Relaxed crystal structures

Sc2Ni3B6 (Cmmm), relaxed in r2SCAN:
{"group": "Cmmm", "cell": {"a": 7.477, "b": 8.464, "c": 3.331}, "sites": [["Sc", "4i", 0, 0.222, 0], ["Ni", "2c", 0.5, 0, 0.5], ["Ni", "4g", 0.2734, 0, 0], ["B", "4h", 0.1117, 0, 0.5], ["B", "8q", 0.2317, 0.3482, 0.5]]}

CaTa2B6 (Immm), relaxed in r2SCAN:
{"group": "Immm", "cell": {"a": 3.22, "b": 7.275, "c": 8.502}, "sites": [["Ca", "2a", 0, 0, 0], ["Ta", "4j", 0.5, 0, 0.3372], ["B", "4h", 0, 0.1419, 0.5], ["B", "8l", 0, 0.2336, 0.3026]]}

CaW2B6 (Immm), relaxed in PBEsol:
{"group": "Immm", "cell": {"a": 3.074, "b": 7.083, "c": 8.494}, "sites": [["Ca", "2a", 0, 0, 0], ["W", "4j", 0.5, 0, 0.3455], ["B", "4h", 0, 0.1701, 0.5], ["B", "8l", 0, 0.2395, 0.3056]]}
